Relaxed structures from a DFT study of N on O's site in amorphous In-Ga-Zn oxide (In:Ga:Zn = 1:1:2)

They can include metastable forms and reference structures, such as a clean host or a free molecule. Learned potentials proposed many of the starting structures, and made any amorphous part.

A periodic cell (Ga18In18NO89Zn36, charge +1), relaxed in r2SCAN:
162
Lattice="12.7859 0 0 0 12.7859 0 0 0 12.7859" pbc="T T T"
O 5.933 6.309 0.035
O 11.024 7.563 0.029
Ga 12.681 8.405 0.096
In 4.866 10.23 0.199
Zn 11.092 11.407 0.341
O 12.705 10.23 0.415
O 2.919 5.568 0.507
O 4.852 12.296 0.546
In 11.487 2.196 0.633
Zn 8.493 3.092 0.674
O 6.872 9.642 0.684
Zn 7.248 7.641 0.756
O 9.688 10.176 0.836
In 10.468 5.522 0.881
O 6.639 2.576 0.997
O 7.924 12.55 1.036
In 0.977 5.464 1.184
O 1.513 12.645 1.31
O 11.198 0.245 1.391
Ga 1.296 10.838 1.445
Zn 6.289 0.65 1.544
O 0.765 7.579 1.46
O 3.071 10.293 1.509
Ga 8.099 10.814 1.513
O 10.142 3.476 1.623
O 8.933 6.942 1.63
In 4.485 6.436 1.672
Zn 10.046 8.51 1.674
O 0.257 2.502 2.037
O 11.873 5.617 2.435
Zn 4.064 11.894 2.462
O 4.771 4.614 2.614
O 6.259 7.319 2.551
Zn 6.288 3.467 2.885
In 1.453 1.068 3.043
O 1.642 4.682 3.061
Zn 7.85 6.187 3.107
Zn 12.467 7.325 3.108
O 0.913 10.176 3.135
Ga 10.996 0.39 3.166
O 3.234 2.135 3.184
O 7.96 4.325 3.243
O 3.252 7.313 3.204
O 5.536 0.184 3.275
Zn 12.524 3.875 3.264
O 7.989 10.289 3.294
Ga 3.327 3.918 3.439
O 11.008 8.627 3.442
In 3.004 9.327 3.443
Zn 9.655 3.514 3.546
O 4.991 10.159 3.466
O 9.59 1.456 3.669
O 10.786 11.449 3.869
O 2.803 12.443 3.948
Ga 12.086 10.081 3.964
In 6.38 8.69 4.1
O 12.46 0.901 4.211
Zn 2.15 6.182 4.306
Ga 4.321 1.159 4.494
O 5.581 2.637 4.584
Ga 9.091 10.966 4.563
O 11.208 3.92 4.668
O 8.12 7.373 4.703
Zn 6 11.513 4.691
O 0.407 6.754 4.875
Zn 9.774 8.27 5.138
O 3.246 4.735 5.18
Ga 8.908 1.23 5.326
Zn 11.571 5.598 5.453
O 2.916 9.669 5.507
O 8.252 12.338 5.526
O 12.62 9.744 5.687
Zn 2.958 11.604 5.716
O 5.21 7.529 5.802
O 6.817 9.963 5.754
O 4.841 12.514 5.845
O 8.132 2.761 5.907
Ga 12.159 1.268 5.964
O 3.251 1.735 5.996
O 9.747 10.065 6.045
Ga 6.348 3.176 6.13
Zn 4.625 5.69 6.175
Zn 7.277 6.565 6.229
O 10.995 7.339 6.295
O 10.382 1.519 6.527
O 6.41 4.95 6.601
In 0.449 7.983 6.586
Ga 3.863 8.573 6.616
In 2.598 3.467 6.845
O 0.479 2.402 6.92
Zn 9.494 3.543 6.959
O 12.626 12.611 6.966
In 11.617 10.848 7.088
O 2.407 7.609 7.232
O 10.782 4.862 7.281
Zn 8.468 11.306 7.255
O 1.161 4.942 7.447
Ga 6.653 9.187 7.422
In 4.313 0.706 7.623
O 2.591 11.985 7.633
O 5.698 2.428 7.735
O 7.801 7.713 7.706
O 3.888 4.936 7.919
Zn 1.29 0.795 7.982
O 4.892 9.212 8.007
In 12.402 3.854 8.149
In 10.504 6.794 8.207
O 10.188 11.62 8.367
In 9.899 0.889 8.522
O 0.259 9.978 8.503
O 7.873 0.284 8.569
O 2.819 2.036 8.583
O 12.622 7.198 8.56
O 7.42 10.391 8.582
O 8.994 2.809 8.739
In 2.282 6.121 8.694
Ga 1.68 11.099 9.012
Zn 5.307 4.738 9.192
In 7.038 2.093 9.268
O 5.137 12.438 9.273
Zn 4.539 10.471 9.434
Zn 7.743 7.202 9.549
O 11.534 1.703 9.588
Ga 12.494 8.671 9.702
Ga 6.939 11.829 9.705
O 0.984 12.648 9.754
N 11.553 3.171 9.937
O 9.537 6.119 9.859
O 10.669 8.901 9.899
O 6.158 6.238 10.019
O 2.773 10.166 10.108
Zn 10.057 10.773 10.164
Ga 3.091 2.625 10.28
O 3.174 6.741 10.406
O 1.872 4.032 10.473
O 7.247 3.725 10.606
In 9.507 3.789 10.591
Ga 12.358 0.405 10.741
O 4.557 3.703 10.795
O 8.386 11.502 10.944
O 5.771 10.671 10.993
O 6.635 1.056 11.13
Zn 2.588 8.528 11.143
Zn 5.047 7.211 11.234
O 0.66 8.294 11.205
Zn 0.194 3.57 11.254
Zn 9.895 7.634 11.258
O 11.154 11.971 11.257
Zn 4.905 0.079 11.402
O 7.999 8.014 11.356
O 3.335 1.272 11.487
Zn 3.19 5.096 11.528
Zn 7.53 9.845 11.559
Zn 7.174 5.422 11.653
O 0.214 1.623 11.978
O 9.576 2.035 12.049
Zn 5.968 2.832 11.956
Zn 8.455 0.409 12.058
O 8.939 4.863 12.334
O 4.116 8.45 12.332
Zn 1.93 0.838 12.59
O 12.29 4.568 12.713

A periodic cell (Ga18In18NO89Zn36, charge +1), relaxed in HSE06:
162
Lattice="12.7859 0 0 0 12.7859 0 0 0 12.7859" pbc="T T T"
O 5.946 6.298 0.04
O 11.022 7.583 0.018
Ga 12.68 8.41 0.076
In 4.863 10.223 0.22
Zn 11.097 11.374 0.346
O 12.723 10.228 0.412
O 2.942 5.602 0.501
O 4.844 12.272 0.57
In 11.443 2.101 0.659
Zn 8.494 3.129 0.708
O 6.866 9.646 0.683
In 10.509 5.53 0.849
Zn 7.251 7.642 0.753
O 9.68 10.167 0.849
O 6.641 2.558 0.997
O 7.913 12.534 1.043
In 1.005 5.524 1.175
O 1.535 12.631 1.328
O 11.197 0.189 1.439
O 0.754 7.606 1.457
O 3.06 10.275 1.517
Ga 1.292 10.828 1.466
Ga 8.099 10.806 1.52
Zn 6.284 0.633 1.557
O 10.19 3.479 1.598
O 8.942 6.931 1.606
In 4.506 6.41 1.684
Zn 10.052 8.499 1.677
O 0.226 2.463 2.027
O 11.87 5.635 2.425
O 6.258 7.315 2.549
Zn 4.031 11.907 2.46
O 4.756 4.602 2.631
Zn 6.28 3.457 2.885
In 1.442 1.066 3.041
O 1.635 4.683 3.026
O 7.974 4.313 3.141
Zn 7.868 6.186 3.091
Zn 12.456 7.332 3.107
O 0.904 10.168 3.15
Ga 11.01 0.369 3.208
O 3.21 2.137 3.2
Zn 12.502 3.883 3.204
O 3.244 7.303 3.182
O 5.512 0.179 3.281
O 8 10.296 3.302
Ga 3.302 3.914 3.436
In 3.016 9.309 3.43
O 4.992 10.136 3.445
Zn 9.657 3.503 3.521
O 11.007 8.632 3.453
O 9.606 1.445 3.677
O 10.792 11.444 3.919
Ga 12.083 10.075 3.984
O 2.786 12.459 3.953
In 6.388 8.692 4.084
O 12.472 0.906 4.232
Zn 2.136 6.176 4.284
Ga 4.313 1.162 4.496
O 5.599 2.614 4.582
O 11.204 3.913 4.64
Ga 9.084 10.966 4.585
O 8.112 7.378 4.685
Zn 5.953 11.499 4.679
O 0.401 6.744 4.878
O 3.211 4.728 5.176
Zn 9.766 8.267 5.154
Ga 8.927 1.238 5.333
Zn 11.574 5.569 5.446
O 2.923 9.681 5.475
O 8.288 12.35 5.551
O 12.595 9.726 5.71
O 6.8 9.969 5.731
Zn 2.943 11.612 5.717
O 5.183 7.536 5.769
O 4.822 12.521 5.842
O 8.161 2.777 5.898
Ga 12.174 1.281 5.98
O 3.27 1.762 6.01
Ga 6.372 3.171 6.115
Zn 4.632 5.679 6.115
O 9.744 10.061 6.062
Zn 7.244 6.605 6.222
O 10.967 7.291 6.292
O 10.397 1.531 6.539
O 6.411 4.954 6.492
In 0.423 7.966 6.573
Ga 3.856 8.587 6.586
O 0.486 2.408 6.949
In 2.619 3.476 6.868
Zn 9.529 3.529 6.974
O 12.63 12.614 6.962
In 11.623 10.862 7.096
O 2.391 7.629 7.197
O 10.849 4.824 7.301
Zn 8.486 11.313 7.273
Ga 6.626 9.226 7.408
O 1.195 4.921 7.536
In 4.328 0.723 7.61
O 2.587 11.999 7.636
O 5.734 2.435 7.728
O 7.73 7.744 7.694
O 3.918 4.954 7.894
Zn 1.312 0.801 7.98
O 4.867 9.233 7.98
In 12.44 3.834 8.211
In 10.548 6.742 8.207
O 10.201 11.644 8.367
In 9.903 0.902 8.519
O 12.61 7.244 8.538
O 0.24 10.02 8.524
O 7.893 0.31 8.584
O 2.852 2.041 8.589
O 7.386 10.425 8.568
In 2.35 6.165 8.653
O 9.003 2.816 8.755
Ga 1.671 11.121 9.013
Zn 5.276 4.736 9.224
O 5.146 12.448 9.229
In 7.046 2.103 9.27
Zn 4.531 10.503 9.411
Zn 7.738 7.209 9.526
O 11.505 1.705 9.626
Ga 12.488 8.698 9.702
Ga 6.935 11.862 9.7
O 9.528 6.155 9.83
O 0.982 12.67 9.759
O 10.68 8.938 9.931
N 11.547 3.144 9.964
O 6.174 6.214 10.027
O 2.769 10.174 10.08
Zn 10.059 10.797 10.169
Ga 3.098 2.582 10.302
O 3.175 6.719 10.4
O 1.867 3.945 10.544
O 7.271 3.688 10.644
In 9.514 3.736 10.626
Ga 12.353 0.402 10.745
O 4.558 3.675 10.797
O 8.374 11.502 10.934
O 5.74 10.732 11.002
O 6.625 1.032 11.106
Zn 2.595 8.535 11.117
Zn 5.055 7.188 11.249
Zn 9.879 7.666 11.247
O 0.665 8.305 11.191
Zn 0.171 3.555 11.318
O 7.978 8.034 11.334
O 11.158 11.976 11.274
Zn 4.907 0.034 11.412
O 3.337 1.227 11.498
Zn 3.152 5.069 11.528
Zn 7.2 5.424 11.643
Zn 7.49 9.861 11.55
O 0.181 1.601 12.01
Zn 5.972 2.802 11.958
Zn 8.424 0.398 12.066
O 9.57 2.014 12.082
O 8.974 4.865 12.319
O 4.132 8.481 12.285
Zn 1.913 0.835 12.599
O 12.341 4.703 12.684

A periodic cell (Ga18In18NO89Zn36, net moment 1 μB), relaxed in r2SCAN:
162
Lattice="12.7859 0 0 0 12.7859 0 0 0 12.7859" pbc="T T T"
O 11.011 7.574 0.015
Ga 12.658 8.435 0.15
In 4.858 10.26 0.185
Zn 11.085 11.457 0.276
O 12.671 10.271 0.429
O 2.917 5.595 0.485
O 4.867 12.329 0.537
In 11.486 2.22 0.589
Zn 8.478 3.156 0.661
Zn 7.232 7.656 0.74
O 6.856 9.674 0.69
O 9.654 10.226 0.731
In 10.437 5.575 0.885
O 6.631 2.623 0.972
O 7.93 12.595 1.02
In 0.981 5.514 1.178
O 1.486 12.712 1.224
O 11.17 0.271 1.366
Ga 1.275 10.908 1.423
Zn 6.293 0.699 1.522
O 0.765 7.607 1.496
O 3.042 10.336 1.464
Ga 8.097 10.852 1.489
O 10.136 3.489 1.603
In 4.476 6.468 1.644
O 8.916 7.005 1.634
Zn 10.041 8.582 1.637
O 0.281 2.537 1.964
O 11.871 5.608 2.397
Zn 4.076 11.914 2.444
O 6.257 7.317 2.535
O 4.744 4.653 2.615
Zn 6.279 3.532 2.877
In 1.446 1.088 2.989
O 1.617 4.711 3.042
Ga 10.932 0.352 3.141
Zn 12.396 7.29 3.145
O 3.218 2.171 3.182
Zn 12.498 3.873 3.223
Zn 7.917 6.249 3.152
O 3.221 7.328 3.198
O 11.115 8.698 3.233
O 0.941 10.325 3.155
O 5.55 0.217 3.257
O 7.953 4.372 3.258
O 8.003 10.261 3.254
Ga 3.295 3.953 3.43
In 2.969 9.351 3.399
O 4.965 10.182 3.408
Zn 9.623 3.495 3.517
O 9.531 1.435 3.636
Ga 12.093 10.068 3.933
O 10.759 11.438 3.935
O 2.824 12.494 3.926
In 6.375 8.72 4.035
O 12.429 0.899 4.115
Zn 2.09 6.215 4.302
Ga 4.32 1.184 4.474
O 5.595 2.661 4.562
O 11.17 3.912 4.604
Ga 9.09 10.825 4.591
Zn 6.024 11.562 4.651
O 8.06 7.373 4.793
O 0.316 6.681 4.918
O 3.162 4.736 5.177
Ga 8.881 1.159 5.298
O 2.892 9.674 5.47
O 8.233 12.263 5.494
Zn 11.565 5.496 5.566
O 12.527 9.629 5.672
O 6.763 9.985 5.674
Zn 2.988 11.602 5.685
O 5.133 7.493 5.79
O 4.849 12.518 5.831
Ga 12.168 1.142 5.895
O 8.101 2.681 5.945
O 3.337 1.777 6.006
Ga 6.318 3.156 6.142
Zn 9.363 8.086 6.111
O 9.678 10.014 6.149
Zn 4.493 5.679 6.22
Zn 7.029 6.556 6.195
O 10.384 1.39 6.469
In 0.357 7.913 6.632
Ga 3.777 8.541 6.589
O 6.304 4.913 6.698
O 10.968 7.142 6.674
O 0.558 2.261 6.774
In 2.535 3.451 6.841
O 12.71 12.467 6.825
Zn 9.522 3.411 6.923
O 2.362 7.486 7.134
In 11.608 10.784 7.092
O 10.959 4.513 7.263
Zn 8.47 11.365 7.293
Ga 6.543 9.293 7.356
O 7.729 7.843 7.541
In 4.319 0.714 7.622
O 1.047 4.768 7.597
O 2.633 11.954 7.62
O 5.724 2.397 7.757
Zn 1.284 0.698 7.947
O 3.798 4.927 7.94
O 4.804 9.254 7.953
In 12.442 3.396 8.288
O 10.199 11.582 8.373
In 9.976 0.862 8.541
O 0.285 9.96 8.496
O 7.324 10.456 8.545
O 7.919 0.311 8.57
O 2.78 2.019 8.584
In 11.004 6.167 8.611
In 2.153 6.084 8.737
O 0.077 7.204 8.728
O 9.12 2.801 8.798
Ga 1.728 11.058 9.003
Zn 5.311 4.824 9.113
O 11.798 1.562 9.182
In 7.115 2.144 9.257
O 5.124 12.469 9.294
Zn 7.779 7.325 9.403
Zn 4.553 10.489 9.437
Ga 6.929 11.887 9.717
O 9.381 6.267 9.842
Ga 12.542 8.729 9.784
O 1.093 12.593 9.801
O 6.186 6.332 9.918
N 11.528 4.431 9.979
O 10.767 9.029 10.083
O 2.8 10.106 10.095
Ga 3.115 2.664 10.249
Zn 10.096 10.844 10.217
O 3.2 6.752 10.373
O 1.901 4.061 10.49
Ga 12.389 0.493 10.581
O 7.284 3.788 10.573
In 9.525 3.889 10.63
O 4.592 3.749 10.738
O 8.384 11.547 10.934
O 5.771 10.697 10.995
O 6.656 1.098 11.108
Zn 0.153 3.778 11.18
Zn 5.074 7.252 11.184
Zn 9.854 7.716 11.248
Zn 2.61 8.497 11.183
O 11.137 12.155 11.229
O 7.946 8.064 11.323
O 0.697 8.332 11.29
Zn 4.897 0.15 11.41
O 3.343 1.354 11.508
Zn 3.254 5.125 11.513
Zn 7.218 5.553 11.544
Zn 7.536 9.893 11.572
O 0.159 1.786 11.821
Zn 5.996 2.91 11.917
Zn 8.477 0.464 12.044
O 9.602 2.106 12.004
O 8.885 4.919 12.383
O 4.149 8.445 12.357
Zn 1.838 0.951 12.504
O 12.271 4.597 12.737
O 5.927 6.319 12.776

A periodic cell (Ga18In18NO89Zn36, net moment 1 μB), relaxed in HSE06:
162
Lattice="12.7859 0 0 0 12.7859 0 0 0 12.7859" pbc="T T T"
O 5.93 6.328 0.002
O 11.014 7.589 0.004
Ga 12.663 8.435 0.129
In 4.858 10.257 0.2
Zn 11.101 11.436 0.278
O 12.693 10.264 0.434
O 2.935 5.613 0.496
In 11.462 2.162 0.61
O 4.862 12.31 0.557
Zn 8.478 3.189 0.69
O 6.854 9.68 0.687
O 9.657 10.222 0.74
Zn 7.235 7.661 0.751
In 10.476 5.579 0.864
O 6.635 2.607 0.974
O 7.924 12.582 1.02
In 0.997 5.547 1.179
O 1.508 12.692 1.248
O 11.171 0.238 1.392
Ga 1.283 10.89 1.447
Zn 6.292 0.682 1.532
O 0.76 7.617 1.482
O 3.048 10.319 1.482
Ga 8.105 10.846 1.489
O 10.171 3.489 1.584
O 8.926 7.002 1.619
Zn 10.055 8.575 1.64
In 4.492 6.439 1.669
O 0.258 2.5 1.965
O 11.858 5.629 2.406
Zn 4.057 11.923 2.446
O 6.254 7.318 2.542
O 4.733 4.638 2.638
Zn 6.275 3.521 2.883
In 1.44 1.083 2.992
O 1.611 4.71 3.025
Zn 7.934 6.249 3.142
Zn 12.398 7.302 3.137
Ga 10.951 0.338 3.165
O 3.197 2.169 3.198
Zn 12.477 3.881 3.178
O 7.966 4.363 3.179
O 3.214 7.32 3.186
O 11.123 8.708 3.24
O 0.949 10.301 3.171
O 5.534 0.213 3.262
O 8.018 10.27 3.257
Ga 3.274 3.946 3.435
In 2.993 9.334 3.401
O 4.978 10.165 3.403
Zn 9.628 3.485 3.497
O 9.551 1.423 3.64
Ga 12.101 10.065 3.949
O 2.816 12.504 3.932
In 6.405 8.732 4.018
O 10.773 11.433 3.958
O 12.445 0.888 4.134
Zn 2.08 6.206 4.294
Ga 4.314 1.183 4.478
O 5.606 2.639 4.562
O 11.166 3.905 4.588
Ga 9.096 10.834 4.601
Zn 5.989 11.549 4.645
O 8.057 7.379 4.781
O 0.315 6.687 4.923
O 3.136 4.726 5.18
Ga 8.899 1.165 5.299
Zn 11.553 5.492 5.539
O 2.917 9.676 5.455
O 8.264 12.273 5.506
O 12.519 9.627 5.691
O 6.762 9.985 5.663
Zn 2.981 11.602 5.686
O 5.111 7.488 5.789
O 4.837 12.523 5.83
Ga 12.18 1.156 5.905
O 8.122 2.689 5.928
O 3.352 1.795 6.018
Ga 6.337 3.148 6.129
Zn 9.355 8.094 6.106
Zn 4.508 5.654 6.186
Zn 7.002 6.593 6.192
O 9.683 10.018 6.155
O 10.397 1.406 6.474
O 6.312 4.912 6.608
In 0.323 7.903 6.63
Ga 3.775 8.542 6.586
O 10.949 7.126 6.662
O 0.568 2.266 6.794
O 12.697 12.479 6.837
Zn 9.537 3.409 6.929
In 2.557 3.453 6.865
O 2.333 7.527 7.143
In 11.611 10.797 7.095
O 10.986 4.506 7.261
Ga 6.541 9.315 7.349
Zn 8.485 11.375 7.3
O 7.712 7.858 7.54
In 4.333 0.726 7.61
O 1.082 4.75 7.65
O 2.625 11.962 7.616
O 5.754 2.397 7.747
Zn 1.306 0.707 7.941
O 3.811 4.946 7.93
O 4.807 9.257 7.943
In 12.457 3.407 8.294
O 10.211 11.61 8.366
In 9.984 0.883 8.53
O 0.266 9.966 8.498
O 7.311 10.482 8.533
O 7.942 0.336 8.582
O 2.812 2.018 8.59
In 10.982 6.151 8.587
In 2.175 6.117 8.706
O 0.04 7.197 8.717
O 9.119 2.816 8.807
Ga 1.706 11.066 8.987
O 11.774 1.607 9.211
Zn 5.255 4.83 9.173
O 5.137 12.474 9.247
In 7.12 2.154 9.256
Zn 7.775 7.317 9.398
Zn 4.548 10.517 9.414
Ga 6.932 11.916 9.705
O 9.397 6.288 9.832
Ga 12.524 8.725 9.772
O 1.066 12.602 9.78
O 6.19 6.314 9.933
N 11.499 4.402 9.995
O 10.765 9.05 10.085
O 2.794 10.119 10.056
Zn 10.096 10.865 10.208
Ga 3.116 2.626 10.273
O 3.184 6.727 10.368
O 1.892 3.99 10.539
Ga 12.376 0.499 10.576
O 7.292 3.764 10.604
In 9.513 3.854 10.661
O 4.581 3.725 10.756
O 8.376 11.547 10.923
O 5.743 10.762 11.003
O 6.645 1.082 11.083
Zn 2.61 8.511 11.14
Zn 0.138 3.747 11.226
Zn 5.075 7.242 11.2
Zn 9.842 7.743 11.242
O 11.145 12.154 11.235
O 7.932 8.086 11.298
O 0.694 8.345 11.268
Zn 4.9 0.103 11.412
O 3.337 1.302 11.51
Zn 3.2 5.105 11.521
Zn 7.225 5.552 11.553
Zn 7.499 9.91 11.559
O 0.134 1.757 11.851
Zn 5.997 2.878 11.921
Zn 8.453 0.458 12.045
O 9.596 2.095 12.019
O 4.151 8.489 12.3
O 8.906 4.926 12.382
Zn 1.826 0.941 12.521
O 12.315 4.684 12.737

A periodic cell (Ga18In18NO89Zn36, charge -1), relaxed in r2SCAN:
162
Lattice="12.7859 0 0 0 12.7859 0 0 0 12.7859" pbc="T T T"
O 11.025 7.57 0.017
O 12.319 4.556 0.056
Ga 12.667 8.437 0.157
In 4.87 10.265 0.168
Zn 11.095 11.468 0.286
O 12.68 10.273 0.44
O 2.938 5.628 0.498
O 4.881 12.333 0.528
In 11.54 2.269 0.564
Zn 8.507 3.143 0.604
Zn 7.256 7.645 0.725
O 6.862 9.673 0.69
O 9.666 10.229 0.737
In 10.475 5.558 0.887
O 6.655 2.631 0.979
O 7.937 12.59 1.017
In 1.004 5.524 1.209
O 1.529 12.708 1.219
O 11.195 0.301 1.346
Ga 1.294 10.91 1.417
Zn 6.307 0.705 1.525
O 0.77 7.615 1.511
O 3.061 10.332 1.465
Ga 8.103 10.847 1.485
O 10.138 3.474 1.594
O 8.933 6.995 1.634
Zn 10.053 8.575 1.631
In 4.5 6.47 1.655
O 0.327 2.515 1.963
O 11.858 5.622 2.45
Zn 4.092 11.914 2.443
O 6.277 7.32 2.533
O 4.763 4.652 2.626
Zn 6.307 3.538 2.886
In 1.458 1.07 2.994
Ga 10.937 0.369 3.118
O 1.644 4.713 3.055
O 3.223 2.167 3.191
Zn 12.53 3.861 3.202
Zn 7.944 6.25 3.156
O 3.234 7.331 3.213
Zn 12.392 7.303 3.161
O 11.123 8.72 3.23
O 8.015 10.241 3.247
O 0.958 10.335 3.155
O 5.556 0.222 3.262
O 7.97 4.375 3.317
In 2.982 9.355 3.406
O 4.977 10.189 3.413
Zn 9.649 3.489 3.507
Ga 3.32 3.947 3.454
O 9.514 1.423 3.615
Ga 12.108 10.084 3.934
O 10.765 11.447 3.912
O 2.838 12.487 3.936
In 6.394 8.729 4.027
O 12.433 0.884 4.108
Zn 2.102 6.215 4.322
Ga 4.31 1.183 4.489
O 5.567 2.675 4.565
O 11.216 3.847 4.576
Ga 9.107 10.823 4.572
Zn 6.023 11.574 4.674
O 8.066 7.375 4.8
O 0.321 6.679 4.923
O 3.164 4.73 5.194
Ga 8.866 1.142 5.277
Zn 11.602 5.461 5.534
O 2.904 9.679 5.476
O 8.212 12.244 5.468
O 12.544 9.635 5.669
O 6.742 9.981 5.68
Zn 2.977 11.606 5.707
O 5.129 7.481 5.808
Ga 12.152 1.135 5.884
O 8.055 2.633 5.944
O 4.844 12.534 5.851
O 3.314 1.786 6.018
Zn 9.375 8.076 6.13
O 9.678 10.012 6.131
Ga 6.286 3.143 6.155
Zn 7.025 6.543 6.186
Zn 4.479 5.672 6.258
O 10.362 1.352 6.441
In 0.342 7.904 6.645
Ga 3.763 8.525 6.595
O 6.302 4.903 6.71
O 10.995 7.193 6.708
O 0.51 2.264 6.789
O 12.717 12.452 6.796
In 2.477 3.448 6.855
Zn 9.451 3.429 6.901
O 10.865 4.562 7.144
O 2.356 7.461 7.127
In 11.608 10.778 7.093
Zn 8.45 11.336 7.275
Ga 6.521 9.275 7.354
O 7.717 7.839 7.532
In 4.277 0.724 7.648
O 0.998 4.769 7.581
O 2.613 11.969 7.635
O 5.696 2.394 7.775
Zn 1.213 0.711 7.993
O 3.776 4.912 7.958
O 4.785 9.248 7.958
In 12.311 3.401 8.261
O 10.173 11.551 8.359
In 9.94 0.839 8.512
O 0.28 9.969 8.509
O 7.303 10.442 8.539
O 7.883 0.289 8.566
O 2.743 2.028 8.609
In 11.027 6.125 8.612
O 0.102 7.212 8.745
O 9.083 2.774 8.758
In 2.115 6.054 8.757
Ga 1.72 11.067 9.022
O 11.786 1.46 9.119
Zn 5.296 4.83 9.124
In 7.103 2.138 9.264
O 5.098 12.469 9.32
Zn 7.782 7.325 9.394
Zn 4.544 10.483 9.441
Ga 6.912 11.87 9.72
O 9.378 6.304 9.822
Ga 12.546 8.726 9.795
O 1.092 12.587 9.838
N 11.52 4.435 9.902
O 6.194 6.331 9.915
O 10.779 9.037 10.115
O 2.797 10.111 10.11
Zn 10.099 10.844 10.217
Ga 3.089 2.7 10.265
O 3.221 6.766 10.354
O 1.923 4.136 10.501
Ga 12.364 0.5 10.584
O 7.309 3.784 10.577
In 9.585 3.881 10.579
O 4.601 3.755 10.747
O 8.378 11.541 10.931
O 5.785 10.659 10.98
O 6.647 1.103 11.12
Zn 0.121 3.998 11.132
Zn 5.097 7.251 11.191
Zn 9.867 7.687 11.239
Zn 2.624 8.488 11.179
O 11.132 12.14 11.239
O 0.71 8.335 11.301
Zn 4.872 0.197 11.414
O 7.951 8.047 11.352
O 3.323 1.393 11.528
Zn 3.282 5.159 11.527
Zn 7.264 5.554 11.531
Zn 7.552 9.881 11.57
O 0.149 1.806 11.787
Zn 6.015 2.928 11.92
Zn 8.492 0.458 12.037
O 9.607 2.095 11.977
O 8.935 4.915 12.357
O 4.165 8.442 12.36
Zn 1.79 0.988 12.498
O 5.95 6.299 12.773

A periodic cell (Ga18In18NO89Zn36, charge -1), relaxed in HSE06:
162
Lattice="12.7859 0 0 0 12.7859 0 0 0 12.7859" pbc="T T T"
O 11.028 7.574 0.007
O 12.347 4.585 0.069
Ga 12.671 8.435 0.138
In 4.87 10.261 0.191
Zn 11.115 11.456 0.295
O 12.702 10.264 0.449
O 2.952 5.649 0.505
In 11.535 2.237 0.581
Zn 8.515 3.153 0.603
O 4.877 12.313 0.553
Zn 7.256 7.65 0.724
O 6.862 9.679 0.687
O 9.676 10.227 0.75
In 10.494 5.56 0.87
O 6.662 2.614 0.976
O 7.934 12.577 1.014
In 1.021 5.543 1.21
O 1.542 12.692 1.243
O 11.2 0.286 1.368
Ga 1.303 10.894 1.444
Zn 6.31 0.688 1.535
O 0.765 7.612 1.493
O 3.065 10.314 1.482
Ga 8.114 10.841 1.481
O 10.161 3.474 1.575
O 8.938 6.994 1.619
Zn 10.067 8.567 1.632
In 4.512 6.445 1.678
O 0.303 2.494 1.983
O 11.849 5.637 2.44
Zn 4.078 11.924 2.45
O 6.27 7.329 2.535
O 4.746 4.638 2.641
Zn 6.299 3.53 2.885
In 1.453 1.068 2.998
O 1.637 4.715 3.043
Ga 10.958 0.364 3.138
Zn 7.951 6.257 3.147
O 3.203 2.168 3.208
Zn 12.506 3.878 3.18
O 3.227 7.326 3.202
Zn 12.398 7.308 3.15
O 11.136 8.725 3.232
O 0.966 10.311 3.171
O 8.033 10.252 3.248
O 5.545 0.224 3.27
O 7.968 4.377 3.262
In 3.008 9.342 3.41
O 4.99 10.179 3.405
Zn 9.638 3.481 3.485
Ga 3.299 3.943 3.463
O 9.534 1.414 3.622
Ga 12.116 10.079 3.948
O 10.78 11.445 3.927
O 2.828 12.497 3.94
In 6.429 8.752 4.003
O 12.447 0.88 4.131
Zn 2.093 6.21 4.318
Ga 4.304 1.188 4.494
O 5.574 2.66 4.565
O 11.191 3.872 4.56
Ga 9.118 10.834 4.577
Zn 5.996 11.572 4.672
O 8.061 7.389 4.787
O 0.316 6.683 4.923
O 3.137 4.722 5.199
Ga 8.883 1.147 5.28
Zn 11.568 5.472 5.527
O 2.928 9.684 5.463
O 8.238 12.253 5.476
O 12.531 9.632 5.688
O 6.736 9.985 5.67
Zn 2.97 11.61 5.708
O 5.105 7.474 5.81
O 4.83 12.545 5.848
Ga 12.164 1.142 5.903
O 8.078 2.647 5.923
O 3.322 1.805 6.03
Ga 6.308 3.14 6.14
Zn 9.364 8.084 6.135
O 9.682 10.016 6.132
Zn 4.488 5.648 6.231
Zn 6.993 6.582 6.176
O 10.374 1.365 6.447
O 6.306 4.905 6.633
In 0.31 7.894 6.638
Ga 3.759 8.527 6.592
O 10.976 7.169 6.701
O 0.512 2.268 6.819
O 12.709 12.457 6.81
In 2.49 3.449 6.883
Zn 9.467 3.424 6.912
O 2.329 7.494 7.125
In 11.61 10.789 7.099
O 10.892 4.551 7.156
Ga 6.513 9.296 7.346
Zn 8.46 11.341 7.279
O 7.698 7.855 7.527
In 4.29 0.74 7.636
O 1.026 4.747 7.638
O 2.607 11.98 7.633
O 5.727 2.395 7.763
Zn 1.235 0.718 7.995
O 3.781 4.929 7.952
O 4.784 9.249 7.95
In 12.318 3.403 8.284
O 10.179 11.569 8.351
In 9.944 0.85 8.502
O 0.261 9.984 8.516
O 7.285 10.465 8.529
O 7.903 0.31 8.567
O 2.774 2.027 8.617
In 11.024 6.108 8.616
In 2.13 6.09 8.724
O 0.079 7.219 8.727
O 9.081 2.779 8.763
Ga 1.704 11.077 9.01
O 11.763 1.476 9.146
Zn 5.247 4.832 9.171
In 7.11 2.146 9.261
O 5.112 12.474 9.27
Zn 7.775 7.318 9.386
Zn 4.541 10.513 9.419
Ga 6.916 11.902 9.706
O 9.386 6.328 9.807
Ga 12.534 8.728 9.784
O 1.075 12.593 9.83
N 11.508 4.428 9.91
O 6.198 6.31 9.926
O 10.779 9.049 10.115
O 2.792 10.116 10.069
Zn 10.101 10.857 10.21
Ga 3.092 2.659 10.292
O 3.204 6.74 10.351
Ga 12.353 0.498 10.587
O 7.323 3.754 10.605
In 9.595 3.849 10.593
O 1.92 4.064 10.561
O 4.594 3.73 10.762
O 8.372 11.54 10.915
O 5.752 10.736 10.995
O 6.642 1.079 11.091
Zn 0.108 3.999 11.149
Zn 2.626 8.498 11.139
Zn 5.101 7.239 11.202
Zn 9.854 7.708 11.231
O 11.143 12.127 11.248
O 7.934 8.072 11.327
O 0.708 8.346 11.283
Zn 4.883 0.138 11.415
O 3.33 1.337 11.53
Zn 3.245 5.137 11.535
Zn 7.27 5.541 11.533
Zn 7.509 9.9 11.554
O 0.135 1.774 11.816
Zn 6.016 2.89 11.92
Zn 8.479 0.449 12.034
O 9.608 2.084 11.982
O 8.959 4.917 12.346
O 4.172 8.482 12.304
Zn 1.788 0.964 12.506
O 5.953 6.303 12.782
